Relaxed structures: P-3m1 Ag2BaS2(0001) on P-3m1 AgScSe2(0001)

3 cells of Ag2BaS2(0001) on 4 of AgScSe2(0001), with [01-10] along [11-20]; the film is strained by +3.1% and +3.1% in the plane and −2.7% along its normal. The learned potential PET-MAD placed the film on the substrate, for up to three pairs of terminations. DFT then relaxed up to 6 Å on each side of the interface, with the rest of the substrate held and the rest of the film rigid, and the same atoms of each slab alone.

The interface (40 Ag, 12 Ba, 24 S, 16 Sc and 32 Se atoms), relaxed in r2SCAN+rVV10:
124
Lattice="-7.7702 0 0 3.8851 -6.7291 0 0 0 67.2" pbc="T T F"
Ag 1.921 -3.366 7.14
Ag -0.022 -0.001 7.14
Se -3.848 -4.459 8.468
Se -0.033 -4.499 8.47
Se -5.79 -1.094 8.468
Se -1.976 -1.135 8.47
Sc 0.041 -6.698 9.972
Sc -1.901 -3.333 9.972
Sc 1.905 -3.381 10.064
Sc -0.037 -0.017 10.064
Se -1.936 -5.601 11.502
Se -3.878 -2.237 11.502
Se 1.942 -5.605 11.573
Se 0 -2.241 11.573
Ag -1.942 -3.365 13.302
Ag 1.942 -3.365 13.302
Ag -3.885 0 13.302
Ag 0 0 13.302
Se -3.885 -4.486 15.06
Se 0 -4.486 15.06
Se -5.828 -1.121 15.06
Se -1.942 -1.121 15.06
Sc -1.942 -3.365 16.598
Sc 1.942 -3.365 16.598
Sc -3.885 0 16.598
Sc 0 0 16.598
Se -1.942 -5.608 18.135
Se 1.942 -5.608 18.135
Se -3.885 -2.243 18.135
Se 0 -2.243 18.135
Ag -1.942 -3.365 19.893
Ag 1.942 -3.365 19.893
Ag -3.885 0 19.893
Ag 0 0 19.893
Se -3.885 -4.486 21.651
Se 0 -4.486 21.651
Se -5.828 -1.121 21.651
Se -1.942 -1.121 21.651
Sc -1.942 -3.365 23.189
Sc 1.942 -3.365 23.189
Sc -3.885 0 23.189
Sc 0 0 23.189
Se -1.942 -5.608 24.726
Se 1.942 -5.608 24.726
Se -3.885 -2.243 24.726
Se 0 -2.243 24.726
Ag -1.942 -3.365 26.484
Ag 1.942 -3.365 26.484
Ag -3.885 0 26.484
Ag 0 0 26.484
Se -3.881 -4.495 28.236
Se 0.005 -4.481 28.236
Se -5.811 -1.125 28.236
Se -1.934 -1.124 28.226
Sc 0.015 -6.724 29.774
Sc -5.818 -3.367 29.757
Sc -1.942 -3.367 29.775
Sc -7.756 -0.011 29.774
Se -1.932 -5.61 31.282
Se 1.934 -5.576 31.284
Se -3.895 -2.28 31.286
Se 0.05 -2.244 31.285
Ag -2.101 -2.849 33.09
Ag -0.344 -0.403 33.091
Ag -3.342 -0.108 33.088
Ag -1.926 -5.602 34.031
Ag -5.811 -3.357 34.079
S -4.455 -5.492 34.901
S -0.567 -3.462 34.902
S -4.638 -1.117 34.905
Ba 0.68 -5.641 36.676
Ba -3.19 -3.324 36.678
Ba 0.622 -1.104 36.678
S -1.924 -5.599 38.447
S -5.809 -3.356 38.435
S -1.924 -1.113 38.468
Ag -4.514 -5.598 39.311
Ag -0.629 -3.355 39.311
Ag -4.514 -1.111 39.311
Ag -1.924 -5.598 41.059
Ag -5.809 -3.355 41.059
Ag -1.925 -1.112 41.059
S -4.514 -5.597 41.914
S -0.628 -3.354 41.914
S -4.514 -1.111 41.914
Ba 0.667 -5.597 43.692
Ba -3.218 -3.354 43.692
Ba -7.103 -1.111 43.692
S -1.923 -5.596 45.468
S -5.808 -3.354 45.468
S -1.923 -1.11 45.468
Ag -4.514 -5.598 46.322
Ag -0.629 -3.355 46.322
Ag -4.514 -1.111 46.322
Ag -1.924 -5.598 48.071
Ag -5.809 -3.355 48.071
Ag -1.925 -1.112 48.071
S -4.514 -5.597 48.925
S -0.628 -3.354 48.925
S -4.514 -1.111 48.925
Ba 0.667 -5.597 50.703
Ba -3.218 -3.354 50.703
Ba -7.103 -1.111 50.703
S -1.923 -5.596 52.479
S -5.808 -3.354 52.479
S -1.923 -1.11 52.479
Ag -4.514 -5.598 53.333
Ag -0.629 -3.355 53.333
Ag -4.514 -1.111 53.333
Ag -1.924 -5.598 55.082
Ag -5.809 -3.355 55.082
Ag -1.925 -1.112 55.082
S -4.51 -5.599 55.951
S -0.625 -3.356 55.951
S -4.51 -1.113 55.951
Ba 0.671 -5.598 57.736
Ba -3.214 -3.355 57.736
Ba -7.099 -1.112 57.736
S -1.919 -5.599 59.607
S -5.804 -3.356 59.607
S -1.919 -1.113 59.607
Ag -4.512 -5.599 60.037
Ag -0.627 -3.356 60.037
Ag -4.512 -1.113 60.037

The strained slab of P-3m1 Ag2BaS2(0001) alone (24 Ag, 12 Ba and 24 S atoms), relaxed in r2SCAN+rVV10:
60
Lattice="-7.7702 0 0 3.8851 -6.7291 0 0 0 40.32" pbc="T T F"
Ag -1.919 -5.595 7.318
Ag -5.805 -3.352 7.318
Ag -1.919 -1.109 7.318
S -4.508 -5.593 7.75
S -0.623 -3.35 7.75
S -4.508 -1.107 7.75
Ba 0.671 -5.593 9.622
Ba -3.214 -3.35 9.622
Ba -7.099 -1.107 9.622
S -1.918 -5.594 11.406
S -5.803 -3.351 11.406
S -1.918 -1.108 11.406
Ag -4.511 -5.593 12.275
Ag -0.626 -3.35 12.275
Ag -4.511 -1.107 12.275
Ag -1.922 -5.594 14.024
Ag -5.807 -3.351 14.024
Ag -1.922 -1.108 14.024
S -4.511 -5.593 14.879
S -0.626 -3.349 14.879
S -4.511 -1.106 14.879
Ba 0.67 -5.593 16.656
Ba -3.215 -3.35 16.656
Ba -7.1 -1.107 16.656
S -1.92 -5.592 18.432
S -5.805 -3.349 18.432
S -1.92 -1.106 18.432
Ag -4.511 -5.593 19.287
Ag -0.626 -3.35 19.287
Ag -4.511 -1.107 19.287
Ag -1.922 -5.594 21.035
Ag -5.807 -3.351 21.035
Ag -1.922 -1.108 21.035
S -4.511 -5.593 21.89
S -0.626 -3.349 21.89
S -4.511 -1.106 21.89
Ba 0.67 -5.593 23.668
Ba -3.215 -3.35 23.668
Ba -7.1 -1.107 23.668
S -1.92 -5.592 25.444
S -5.805 -3.349 25.444
S -1.92 -1.106 25.444
Ag -4.511 -5.593 26.298
Ag -0.626 -3.35 26.298
Ag -4.511 -1.107 26.298
Ag -1.922 -5.594 28.046
Ag -5.807 -3.351 28.046
Ag -1.922 -1.108 28.046
S -4.507 -5.595 28.915
S -0.622 -3.352 28.915
S -4.507 -1.109 28.915
Ba 0.674 -5.594 30.7
Ba -3.211 -3.351 30.7
Ba -7.096 -1.108 30.7
S -1.916 -5.595 32.572
S -5.801 -3.352 32.572
S -1.916 -1.109 32.572
Ag -4.509 -5.595 33.002
Ag -0.624 -3.352 33.002
Ag -4.509 -1.109 33.002
